Relaxed structures: amorphous SiO2/HfO2 with an oxide layer of 75% Nb and 25% Ti

Each slab has the added oxide between SiO2 below and HfO2 above. Learned potentials melted, quenched and relaxed it. DFT then relaxed only its middle, for up to 12 steps.

A slab (Hf24Nb6O115Si24Ti2), relaxed in r2SCAN:
171
Lattice="10.5 0 0 0 10.5 0 0 0 29" pbc="T T F"
O 4.412 6.795 5.056
O 7.144 5.593 5.158
O 6.762 8.245 5.196
O 9.366 8.758 5.205
O 7.743 0.365 5.39
O 1.712 7.989 5.387
O 9.973 4.476 5.639
O 1.966 5.513 5.592
Si 6.051 6.814 5.571
Si 2.872 6.86 5.777
Si 7.913 9.271 5.785
O 7.751 3.126 5.935
Si 8.308 4.665 5.961
Si 0.274 8.526 6.024
O 5.55 1.588 6.066
Si 7.18 1.645 6.265
Si 0.908 4.649 6.498
O 0.64 10.018 6.516
O 3.124 0.401 6.617
O 1.903 3.441 7.021
Si 4.538 0.977 7.184
O 5.881 6.712 7.183
O 10.245 7.582 7.224
O 8.402 5.485 7.359
O 3.268 7.054 7.355
O 7.734 9.245 7.434
Si 1.796 0.036 7.487
O 4.245 4.676 7.559
O 7.498 1.3 7.843
O 0.429 5.288 7.931
Si 4.544 6.226 7.941
Si 3.195 3.532 8.033
Si 9.655 6.299 8.009
O 5.365 10.351 8.034
O 4.045 2.17 8.142
O 1.057 1.199 8.381
Si 6.973 10.341 8.392
O 2.264 9.379 8.532
O 9.489 2.933 8.94
Si 10.482 1.876 9.399
O 2.745 3.997 9.489
O 4.812 6.263 9.525
O 9.27 6.665 9.575
Si 2.79 9.271 10.047
O 6.958 10.119 9.986
O 4.378 9.216 10.152
O 10.094 0.603 10.477
O 1.011 2.449 10.704
O 7.218 5.411 10.673
Si 5.862 6.313 10.737
O 2.138 7.973 10.829
Si 2.299 3.437 10.884
O 6.382 7.821 10.881
Si 5.824 9.341 10.877
O 2.302 0.032 10.965
Si 8.709 6.016 10.964
O 9.861 5.014 11.54
Ti 0.833 0.703 11.743
O 3.43 2.593 11.667
O 1.946 4.706 11.789
O 5.002 5.835 12.053
O 8.535 6.959 12.315
O 5.614 9.948 12.346
Si 1.895 7.937 12.422
Si 0.614 5.19 12.537
O 0.89 9.242 12.754
O 0.956 6.729 12.948
O 3.343 7.965 13.209
O 9.899 0.599 13.344
O 1.412 1.963 13.258
O 5.388 2.857 13.362
O 8.464 3.333 13.393
Nb 3.513 2.227 13.534
O 6.335 7.772 13.578
Si 7.936 7.541 13.701
Nb 4.555 6.255 13.84
O 3.767 0.508 13.922
O 0.446 4.288 13.89
Si 10.287 9.624 13.948
O 8.931 8.797 14.036
Nb 10.067 2.467 14.109
Hf 4.94 9.285 14.116
O 3.089 5.332 14.288
Nb 6.88 3.159 14.452
O 5.995 5.085 14.703
O 7.965 1.624 15.067
O 8.051 6.651 15.082
O 3.122 2.984 15.273
O 0.703 9.67 15.264
O 4.724 7.359 15.385
O 6.258 9.996 15.38
O 5.736 2.328 15.819
O 10.372 2.424 15.842
Hf 1.854 4.68 15.898
Si 7.045 5.67 15.886
O 3.573 9.361 15.995
O 7.813 4.235 16.075
O 0.014 4.955 16.365
Nb 6.935 0.768 16.541
Nb 1.959 9.919 16.737
O 2.516 6.21 17.015
Hf 4.122 2.486 17.143
O 6.238 6.173 17.186
O 2.434 1.119 17.335
Hf 4.237 7.656 17.387
Hf 9.429 3.846 17.559
O 8.004 9.997 17.596
O 2.443 3.738 17.665
O 5.474 0.953 17.76
O 8.043 2.045 17.829
O 0.239 10.062 17.818
O 2.361 8.69 18.132
O 5.319 3.706 18.151
O 5.693 8.594 18.292
Ti 9.375 0.729 18.406
O 10.479 2.305 18.556
O 8.184 5.047 18.699
O 0.139 5.087 18.871
Hf 2.228 5.487 19.019
O 4.183 6.236 19.001
Hf 6.078 5.343 19.157
O 9.363 7.879 19.248
Hf 1.868 2.027 19.337
O 3.862 1.984 19.3
Hf 7.356 8.968 19.324
Hf 5.812 1.983 19.621
Hf 0.603 8.992 19.585
O 9.296 10.346 19.895
Hf 9.356 6.046 19.983
O 1.61 0.195 20.122
O 6.709 0.224 20.111
O 7.12 7.011 20.105
O 1.396 7.122 20.065
O 6.695 3.69 20.214
O 1.993 3.828 20.177
O 0.262 1.964 21.751
O 5.508 1.966 21.775
O 0.261 5.463 21.751
O 5.507 5.465 21.774
O 0.26 8.964 21.751
O 5.507 8.964 21.775
O 2.79 1.958 21.96
O 8.035 1.967 21.959
O 2.789 5.46 21.958
O 8.034 5.465 21.959
O 2.79 8.96 21.961
O 8.032 8.966 21.961
Hf 1.675 0.209 22.239
Hf 1.675 3.709 22.236
Hf 1.675 7.21 22.236
Hf 6.92 0.216 22.256
Hf 6.92 3.715 22.257
Hf 6.92 7.214 22.257
Hf 9.512 1.964 23.339
Hf 9.512 5.463 23.339
Hf 9.511 8.963 23.339
Hf 4.255 1.958 23.358
Hf 4.254 5.459 23.356
Hf 4.255 8.959 23.358
O 0.303 0.214 23.707
O 5.55 0.213 23.731
O 0.306 3.711 23.707
O 5.551 3.713 23.732
O 0.304 7.214 23.706
O 5.551 7.21 23.731
O 3.107 0.209 23.779
O 8.364 0.217 23.774
O 3.107 3.709 23.774
O 8.366 3.716 23.775
O 3.107 7.208 23.774
O 8.365 7.214 23.773

A slab (Hf24Nb6O115Si24Ti2), relaxed in r2SCAN:
171
Lattice="10.5 0 0 0 10.5 0 0 0 29" pbc="T T F"
O 4.008 6.889 5.041
O 0.987 2.714 5.179
O 1.86 5.415 5.168
O 1.375 8.033 5.225
O 0.278 0.039 5.372
O 5.607 4.732 5.412
O 6.736 7.254 5.426
Si 2.464 6.873 5.638
O 9.162 8.438 5.579
Si 5.41 6.345 5.735
O 5.872 1.86 5.762
Si 0.933 4.253 5.801
O 9.908 4.815 5.906
Si 0.179 8.973 5.878
Si 1.073 1.298 6.031
O 6.916 9.828 6.025
Si 6.163 3.413 6.229
O 7.766 3.491 6.247
Si 7.649 8.38 6.217
O 2.594 0.757 6.252
Si 6.219 0.589 6.759
Si 8.824 4.387 7.047
O 1.383 4.031 7.33
O 5.21 6.527 7.334
O 2.664 7.051 7.258
O 4.829 0.07 7.455
O 0.377 8.959 7.477
O 0.527 1.597 7.561
Si 3.307 0.58 7.707
O 5.564 3.476 7.729
O 8.032 5.595 7.727
O 7.77 8.082 7.827
O 7.292 1.156 7.871
Si 3.836 6.4 8.185
O 3.392 2.081 8.33
Si 0.557 3.048 8.309
O 9.531 3.603 8.287
O 3.46 4.846 8.308
Si 4.21 3.451 8.593
O 2.446 10.055 8.669
Si 7.978 6.808 8.786
Si 1.064 9.275 8.922
Si 7.516 1.264 9.498
O 9.438 6.719 9.467
O 4.112 6.801 9.703
O 1.245 7.886 9.736
O 1.234 2.987 9.764
O 6.791 6.838 9.889
O 0.287 10.194 9.982
O 9.016 1.403 10.084
O 6.947 10.391 10.125
O 4.434 3.538 10.17
O 6.743 2.473 10.289
Si 0.253 6.801 10.395
O 1.208 5.499 10.523
Si 5.377 7.298 10.576
O 5.014 8.864 10.563
O 4.715 0.97 10.95
Si 5.293 2.488 11.008
Si 1.214 3.974 11.045
Si 9.847 0.398 11.06
Si 5.691 10.181 11.113
O 10.258 3.777 11.727
O 10.092 7.106 11.863
O 8.959 9.785 11.865
O 2.386 3.561 12.116
O 5.416 6.854 12.125
O 0.085 1.228 12.293
O 5.102 3.039 12.509
O 6.07 10.052 12.665
O 0.851 9.246 12.799
Si 3.688 3.6 13.127
Nb 9.699 8.463 13.092
Nb 10 3.145 13.477
O 3.92 5.112 13.662
O 8.18 2.807 13.848
Ti 4.528 6.912 13.757
O 3.045 7.75 13.773
Nb 0.919 0.298 14.034
O 0.048 4.682 14.225
O 7.853 8.868 14.173
Si 6.415 9.662 14.192
O 3.538 2.864 14.548
O 0.575 2.082 14.614
O 9.878 7.344 14.701
O 2.567 10.392 14.68
O 5.26 8.677 14.829
O 10.067 9.915 14.907
O 6.493 0.568 15.032
Nb 7.129 2.357 15.416
O 4.629 6.393 15.661
Hf 3.014 8.646 15.685
O 6.117 3.857 15.891
Hf 3.957 4.342 15.863
Hf 0.269 5.766 15.948
Nb 8.909 8.524 16.146
O 1.822 7.144 16.182
O 2.001 4.52 16.292
O 8.915 5.131 16.388
O 7.358 7.509 16.399
O 8.353 2.425 16.653
Ti 5.631 7.401 16.987
O 8.336 10.092 17.004
O 1.658 9.51 17.065
O 10.079 7.785 17.314
O 4.061 8.382 17.406
O 3.937 3.393 17.637
Hf 7.605 4.673 17.717
O 6.135 1.8 17.839
O 5.716 5.807 17.889
O 0.532 5.523 18.025
O 1.038 2.203 18.173
O 6.19 9.156 18.218
Hf 1.6 7.561 18.301
Nb 7.153 0.334 18.362
Hf 2.023 4.059 18.389
Hf 1.834 0.292 18.551
O 2.946 6.046 18.682
O 3.672 0.737 18.901
O 8.128 6.183 18.868
O 8.808 3.742 19.029
Hf 4.768 2.374 19.431
O 2.583 8.97 19.423
O 8.503 0.884 19.451
Hf 10.006 2.216 19.64
Hf 4.585 9.249 19.566
Hf 4.616 5.546 19.676
Hf 9.798 5.652 19.667
O 3.355 3.792 19.949
O 5.962 3.978 19.962
O 0.527 7.255 19.989
O 5.866 0.439 20.056
O 0.648 0.52 20.095
O 0.631 3.97 20.099
O 5.3 7.424 20.082
O 4.628 2.187 21.744
O 9.879 2.191 21.733
O 4.628 5.686 21.744
O 9.882 5.692 21.73
O 4.624 9.194 21.744
O 9.878 9.201 21.73
O 1.91 2.192 21.935
O 7.156 2.189 21.938
O 1.91 5.689 21.932
O 7.156 5.692 21.93
O 1.907 9.193 21.937
O 7.154 9.192 21.931
Hf 0.794 0.443 22.218
Hf 6.039 0.44 22.227
Hf 0.795 3.939 22.215
Hf 6.043 3.939 22.224
Hf 0.797 7.441 22.213
Hf 6.042 7.441 22.225
Hf 3.38 2.188 23.33
Hf 8.633 2.189 23.32
Hf 3.379 5.686 23.328
Hf 8.632 5.692 23.315
Hf 3.378 9.19 23.331
Hf 8.631 9.192 23.316
O 4.675 0.439 23.706
O 7.486 0.438 23.749
O 9.927 0.443 23.693
O 4.676 3.936 23.7
O 7.487 3.944 23.746
O 9.927 3.942 23.686
O 2.234 7.438 23.746
O 4.677 7.439 23.7
O 7.488 7.442 23.744
O 9.929 7.444 23.683
O 2.232 0.441 23.751
O 2.232 3.941 23.751

A slab (Hf24Nb6O115Si24Ti2), relaxed in r2SCAN:
171
Lattice="10.5 0 0 0 10.5 0 0 0 30" pbc="T T F"
O 7.545 0.778 5.434
O 10.329 0.141 5.55
O 1.851 8.677 5.662
O 4.796 1.503 5.778
O 2.276 0.732 5.928
O 6.737 3.185 5.946
O 2.401 5.958 5.88
Si 8.825 0.057 6.163
Si 6.364 1.635 6.191
O 4.416 7.71 6.163
O 8.548 8.969 6.158
Si 2.773 7.508 6.315
Si 1.202 10.078 6.255
O 2.776 3.269 6.438
O 6.147 5.694 6.358
Si 3.366 1.736 6.545
Si 2.027 4.667 6.848
O 0.393 4.509 6.894
Si 6.69 4.343 7.059
O 9.346 6.672 7.099
Si 5.548 6.995 7.12
Si 8.456 7.984 7.423
O 8.212 4.478 7.601
O 6.854 7.806 7.632
O 8.913 0.657 7.695
Si 9.656 5.201 7.71
O 6.475 1.238 7.773
O 0.888 9.844 7.846
O 2.497 7.604 7.915
O 3.584 1.217 8.06
O 5.593 3.934 8.201
O 2.55 5.073 8.336
O 4.798 6.534 8.48
O 9.142 8.653 8.728
Si 7.773 1.135 8.757
Si 3.217 6.475 8.826
Si 0.05 9.358 9.148
O 10.115 5.268 9.257
O 7.663 2.597 9.454
Si 3.784 1.492 9.644
Si 6.211 3.38 9.659
O 7.448 0.068 9.904
O 1.01 8.427 10.035
O 4.967 2.489 10.131
O 4.198 0.089 10.338
O 2.397 2.057 10.313
O 9.975 10.399 10.271
O 2.861 6.716 10.355
O 6.622 4.427 10.833
Si 10.001 5.042 10.837
Si 8.527 10.084 11.011
Si 2.019 7.854 11.143
O 9.237 3.672 11.438
O 8.732 5.932 11.363
O 0.965 5.024 11.486
O 8.155 8.598 11.465
O 3.125 8.793 11.793
Si 2.018 1.994 11.911
Si 3.885 10.193 11.877
Si 7.809 4.504 11.979
O 0.443 1.816 12.176
O 8.487 0.548 12.315
O 5.807 6.787 12.269
O 1.133 7.44 12.441
O 2.874 0.779 12.508
O 3.347 5.727 12.645
O 2.478 3.314 12.727
Si 2.009 4.841 12.748
Ti 7.548 7.35 12.655
Ti 9.252 2.083 12.777
O 5.141 10.013 12.879
O 7.514 3.125 12.984
Si 4.692 6.284 13.341
O 7.643 5.409 13.384
O 9.313 7.523 13.793
O 1.21 5.302 14.105
O 6.964 8.285 14.096
Nb 0.6 7.121 14.241
O 5.203 5.027 14.291
O 4.323 7.51 14.319
O 9.462 2.161 14.577
Nb 6.731 4.027 14.692
Nb 4.918 9.303 14.66
O 3.407 10.223 14.998
O 1.542 8.32 15.195
O 6.08 2.393 15.274
Hf 8.407 8.23 15.55
O 9.037 10.017 15.751
O 6.084 10.007 15.971
O 10.063 6.916 16.15
Nb 9.74 1.272 16.228
O 0.906 0.475 16.32
O 7.473 4.611 16.257
Hf 2.334 9.591 16.665
O 7.19 7.399 16.79
O 4.074 8.502 16.822
Hf 5.913 1.435 17.042
O 3.862 1.276 17.317
O 10.335 2.73 17.256
O 8.037 1.292 17.428
Hf 5.758 8.337 17.759
Nb 0.172 6.649 17.985
O 1.348 8.162 17.997
O 5.959 3.191 18.221
Hf 7.272 4.981 18.32
O 1.256 5.17 18.29
O 5.659 6.236 18.544
O 6.109 10.369 18.462
Si 2.966 1.343 18.698
O 8.918 6.422 18.651
O 8.764 9.14 18.742
O 2.312 10.327 18.703
O 1.921 2.531 18.954
O 8.769 3.817 18.976
Nb 10.435 3.019 19.195
Hf 8.168 0.439 19.334
O 5.278 8.397 19.679
O 9.872 1.387 19.778
O 4.12 1.459 19.868
O 0.481 6.948 20.059
Hf 1.877 8.697 20.138
Hf 5.433 3.043 20.227
Hf 2.018 5.338 20.23
O 3.138 6.982 20.267
Hf 8.936 7.945 20.344
O 6.699 1.528 20.378
O 6.592 4.633 20.421
Hf 5.367 10.272 20.392
Hf 5.398 6.549 20.547
O 0.395 4.211 20.713
O 3.815 4.453 20.724
O 7.282 6.99 20.761
O 0.123 9.349 20.822
O 7.348 9.646 20.831
O 3.514 9.655 20.917
O 1.901 8.199 22.45
O 5.41 8.198 22.45
O 8.92 8.2 22.45
O 1.908 2.948 22.457
O 5.409 2.948 22.454
O 8.911 2.95 22.453
O 1.908 0.226 22.644
O 5.409 0.223 22.645
O 8.911 0.226 22.641
O 1.907 5.474 22.646
O 5.408 5.473 22.647
O 8.909 5.475 22.642
Hf 0.157 4.357 22.937
Hf 3.656 4.358 22.94
Hf 7.159 4.359 22.936
Hf 0.159 9.607 22.935
Hf 3.656 9.612 22.933
Hf 7.162 9.611 22.931
Hf 1.908 1.692 24.039
Hf 5.41 1.695 24.036
Hf 8.911 1.693 24.035
Hf 1.906 6.946 24.034
Hf 5.409 6.945 24.033
Hf 8.911 6.945 24.032
O 0.155 2.985 24.411
O 3.659 2.988 24.412
O 7.161 2.987 24.407
O 0.159 8.237 24.413
O 3.655 8.238 24.401
O 7.161 8.238 24.401
O 0.159 0.542 24.462
O 3.659 0.546 24.46
O 7.16 0.546 24.459
O 0.156 5.794 24.462
O 3.657 5.799 24.462
O 7.159 5.798 24.46

A slab (Hf24Nb6O115Si24Ti2), relaxed in r2SCAN:
171
Lattice="10.5 0 0 0 10.5 0 0 0 29" pbc="T T F"
O 3.939 5.173 5.033
O 6.318 6.711 5.01
O 8.316 8.392 5.189
O 9.181 1.003 5.33
O 1.421 1.264 5.264
O 1.202 4.577 5.329
O 3.978 0.631 5.465
O 8.992 4.563 5.527
O 10.44 6.802 5.536
O 5.67 9.144 5.497
O 0.269 9.429 5.465
O 6.534 1.057 5.689
Si 5.37 5.598 5.702
Si 0.126 0.5 5.848
Si 6.825 8.054 5.771
O 6.305 4.277 5.858
Si 2.709 4.539 5.921
Si 9.786 8.22 5.895
Si 10.389 5.257 6.009
Si 5.329 0.082 6.139
Si 2.78 1.459 6.133
O 3.137 3.019 6.218
Si 7.97 1.132 6.412
Si 7.769 4.099 6.517
O 8.038 2.604 7.047
O 4.993 6.322 7.103
O 2.613 5.385 7.305
O 7.034 8.044 7.4
O 0.086 0.824 7.46
O 9.595 8.329 7.51
O 8.042 10.459 7.524
O 2.591 0.856 7.634
O 10.423 5.112 7.644
O 5.168 0.045 7.762
O 7.86 4.992 7.866
Si 3.793 6.082 8.146
Si 8.206 8.943 8.089
Si 1.27 0.757 8.561
O 3.138 7.535 8.577
Si 9.235 4.966 8.736
O 1.606 9.75 9.193
Si 4.961 0.256 9.314
O 9.618 3.432 9.321
O 4.004 5.346 9.592
Si 2.8 8.735 9.595
O 8.24 8.903 9.69
O 1.018 1.686 9.808
O 6.441 0.563 9.864
O 9.269 5.983 9.912
O 4.231 9.45 9.911
O 4.043 1.466 9.972
O 1.712 4.091 10.08
Si 0.396 3.13 10.199
Si 3.054 4.692 10.707
O 2.396 8.149 11.086
Si 8.027 8.482 11.224
Si 6.917 0.722 11.395
O 6.98 7.269 11.412
O 8.247 1.612 11.502
Si 4.195 1.929 11.509
O 4.012 3.569 11.473
O 0.035 2.922 11.787
O 7.278 9.768 11.95
O 5.604 1.424 12.133
O 2.532 5.364 12.145
O 9.361 8.24 12.097
O 4.556 6.905 12.329
Si 9.137 2.493 12.516
O 2.961 1.704 12.58
Si 6.114 6.958 12.722
Nb 2.769 7.444 12.746
O 0.843 9.806 12.923
O 8.205 3.697 12.974
Ti 2.765 3.682 13.264
Si 10.431 8.494 13.256
O 6.461 5.514 13.365
O 0.971 7.233 13.37
Hf 1.295 1.003 13.783
O 9.668 1.592 13.797
O 6.416 8.036 13.908
O 3.414 8.549 14.11
O 1.462 3.026 14.219
O 3.981 4.089 14.414
Nb 7.641 4.656 14.554
O 9.777 8.705 14.738
O 2.738 0.541 15.213
O 9.41 3.822 15.16
O 8.117 6.231 15.442
O 0.384 0.677 15.667
O 6.455 3.76 15.683
Hf 6.771 7.685 15.758
Nb 9.44 2.166 15.893
O 2.442 6.024 15.868
Hf 3.631 9.38 15.975
O 5.287 6.437 16.108
O 7.752 1.422 16.159
Hf 4.135 4.833 16.266
O 1.704 8.605 16.276
O 5.663 9.426 16.401
Ti 10.285 8.904 16.502
O 2.73 2.934 16.78
O 8.217 8.913 16.929
Nb 1.877 1.406 16.974
Nb 1.994 6.957 17.386
O 0.047 2.027 17.55
Hf 6.809 2.83 17.546
O 8.642 3.626 17.471
O 10.475 7.279 17.484
O 3.35 0.23 17.573
O 5.123 3.91 17.798
O 3.606 8.014 17.822
Nb 7.047 10.217 17.811
O 3.081 5.328 18.103
O 0.144 9.773 18.125
O 5.657 1.222 18.246
O 8.264 0.89 18.57
O 0.566 4.469 18.833
O 6.08 6.507 19.033
O 1.808 1.337 19.11
Hf 9.125 4.421 19.223
O 6.452 9.174 19.161
Hf 3.862 1.115 19.344
Hf 10.216 0.985 19.433
O 7.071 3.784 19.43
O 1.516 6.923 19.468
Hf 4.84 7.981 19.53
Hf 10.275 7.989 19.55
Hf 5.373 4.774 19.601
Hf 2.147 4.898 19.789
O 9.163 6.4 20.01
O 3.731 3.183 20.071
O 3.935 9.821 20.14
O 9.445 2.737 20.178
O 9.471 9.745 20.227
O 3.882 6.241 20.255
O 0.036 1.098 21.777
O 5.287 1.099 21.779
O 0.037 4.607 21.775
O 5.287 4.604 21.779
O 0.038 8.105 21.776
O 5.287 8.105 21.779
O 2.759 1.108 21.973
O 8.009 1.109 21.973
O 2.76 4.607 21.974
O 8.008 4.608 21.971
O 2.759 8.107 21.972
O 8.011 8.106 21.972
Hf 3.874 2.858 22.265
Hf 9.123 2.859 22.262
Hf 3.874 6.359 22.262
Hf 9.125 6.357 22.26
Hf 3.875 9.857 22.262
Hf 9.125 9.858 22.26
Hf 1.289 1.105 23.361
Hf 6.539 1.105 23.363
Hf 1.288 4.606 23.361
Hf 6.54 4.607 23.363
Hf 1.289 8.106 23.361
Hf 6.541 8.106 23.363
O 5.246 2.857 23.737
O 10.496 2.859 23.731
O 5.246 6.361 23.735
O 10.495 6.359 23.733
O 5.247 9.858 23.735
O 10.495 9.857 23.733
O 2.437 2.857 23.789
O 7.687 2.858 23.789
O 2.437 6.356 23.787
O 7.688 6.355 23.787
O 2.436 9.857 23.786
O 7.687 9.856 23.785

A slab (Hf24Nb6O115Si24Ti2), relaxed in r2SCAN:
171
Lattice="10.5 0 0 0 10.5 0 0 0 30" pbc="T T F"
O 1.486 5.811 5.371
O 2.027 2.975 5.627
O 1.448 0.438 5.665
O 0.643 8.482 5.727
O 9.312 0.175 6.045
O 3.98 1.221 6.042
O 10.128 4.132 6.124
Si 1.259 4.335 6.084
O 6.756 0.891 6.208
Si 1.515 7.2 6.28
O 5.111 9.277 6.288
Si 0.287 9.986 6.287
Si 2.407 1.551 6.36
O 3.102 7.544 6.494
Si 5.26 0.381 6.613
Si 8.188 0.898 7.02
Si 4.492 8.036 7.172
O 8.543 2.497 7.346
O 7.865 5.227 7.3
Si 9.067 4.085 7.379
O 5.612 6.841 7.367
O 1.867 4.511 7.587
O 0.76 6.857 7.686
O 0.387 9.993 7.91
O 2.063 1.444 7.991
O 5.217 0.581 8.213
Si 6.961 6.324 8.166
O 8.077 10.421 8.365
Si 0.943 5.465 8.507
O 10.018 4.666 8.63
O 7.754 7.709 8.599
O 4.125 8.691 8.628
Si 0.948 0.635 8.911
Si 7.745 9.16 9.295
Si 4.861 9.972 9.322
O 10.331 1.72 9.482
O 6.556 5.388 9.483
O 1.842 5.859 9.778
O 6.278 9.395 9.902
O 8.122 3.312 10.217
O 1.589 10.424 10.174
O 8.894 9.204 10.414
Si 9.446 2.422 10.698
Si 6.841 4.271 10.657
O 4.17 10.442 10.678
O 5.421 3.517 11.144
Si 1.951 6.616 11.201
O 1.218 8.043 11.173
O 8.699 1.205 11.476
Si 1.319 9.605 11.533
O 0.003 3.221 11.677
Si 8.986 10.134 11.726
O 2.68 3.388 11.827
O 3.46 6.978 11.755
O 7.409 5.031 11.959
O 1.158 5.583 12.14
Si 4.244 3.097 12.25
O 10.487 10.048 12.277
Si 4.007 10.483 12.286
Si 1.254 3.982 12.441
O 2.481 10.014 12.572
O 4.366 1.512 12.662
O 7.955 9.506 12.769
O 4.744 9.332 13.232
O 5.796 6.474 13.392
Si 7.131 5.49 13.461
Nb 4.189 7.36 13.521
O 4.413 3.958 13.608
O 1.211 4.037 14.073
O 8.37 6.274 14.052
O 2.789 6.429 14.225
Si 7.937 9.884 14.337
O 6.789 4.263 14.473
O 6.712 0.391 14.585
O 0.15 7.028 14.77
O 9.372 10.292 14.862
Si 5.265 4.043 14.994
Nb 1.199 5.686 15.235
O 7.421 8.522 15.166
O 4.481 7.932 15.498
Hf 5.417 9.743 15.535
O 5.034 2.702 15.836
Nb 8.702 7.105 15.788
O 4.79 5.248 15.941
O 3.814 0.315 15.994
O 10.344 1.885 16.165
O 10.09 4.967 16.251
Hf 10.257 10.321 16.646
O 9.659 8.351 16.734
O 2.1 6.29 16.828
Nb 9.539 3.269 16.986
O 7.628 6.345 17.049
Nb 3.98 1.789 17.11
O 7.777 2.842 17.117
Hf 4.123 6.619 17.168
O 1.588 9.995 17.321
O 6.187 10.019 17.287
O 2.453 2.772 17.403
O 9.174 0.072 18.25
O 5.658 7.415 18.442
O 5.34 2.034 18.46
O 10.074 2.656 18.721
O 3.585 5.379 18.739
O 3.228 8.039 18.705
O 6.017 4.711 18.819
Hf 7.336 9.812 18.813
O 3.277 0.856 18.908
O 8.553 4.742 18.86
O 8.218 7.975 19.028
Ti 2.065 9.666 19.018
Hf 7.151 3.033 19.097
Nb 7.191 6.26 19.124
O 1.207 4.591 19.154
O 0.846 8.219 19.328
Hf 1.74 2.439 19.369
Ti 1.886 6.333 19.381
O 7.452 1.126 19.661
O 0.901 0.53 19.779
O 5.719 9.775 20.165
Hf 4.772 1.171 20.34
Hf 9.528 1.19 20.314
Hf 4.551 8.084 20.297
Hf 9.989 4.463 20.399
Hf 4.606 4.673 20.367
Hf 9.7 7.941 20.427
O 3.242 2.878 20.677
O 5.749 2.961 20.708
O 0.458 6.281 20.691
O 5.808 6.382 20.667
O 8.453 3.005 20.819
O 8.414 6.288 20.806
O 3.199 9.673 20.801
O 8.792 9.781 20.831
O 3.123 6.401 20.856
O 0.495 2.776 20.951
O 4.356 1.089 22.487
O 9.603 1.099 22.475
O 4.36 4.592 22.484
O 9.605 4.596 22.478
O 4.36 8.084 22.49
O 9.607 8.093 22.479
O 1.829 1.084 22.671
O 7.076 1.099 22.678
O 1.83 4.584 22.672
O 7.078 4.601 22.683
O 1.834 8.083 22.677
O 7.078 8.096 22.682
Hf 2.946 2.836 22.964
Hf 8.191 2.849 22.963
Hf 2.948 6.332 22.968
Hf 8.193 6.348 22.967
Hf 2.946 9.835 22.969
Hf 8.191 9.848 22.962
Hf 0.356 1.087 24.059
Hf 5.607 1.094 24.072
Hf 0.357 4.585 24.062
Hf 5.607 4.594 24.074
Hf 0.358 8.085 24.063
Hf 5.609 8.092 24.076
O 4.313 2.844 24.441
O 9.564 2.844 24.435
O 4.31 6.336 24.449
O 9.562 6.342 24.441
O 4.31 9.841 24.448
O 9.56 9.848 24.433
O 1.505 2.833 24.485
O 6.756 2.845 24.494
O 1.502 6.332 24.486
O 6.755 6.348 24.5
O 1.501 9.834 24.486
O 6.753 9.845 24.491
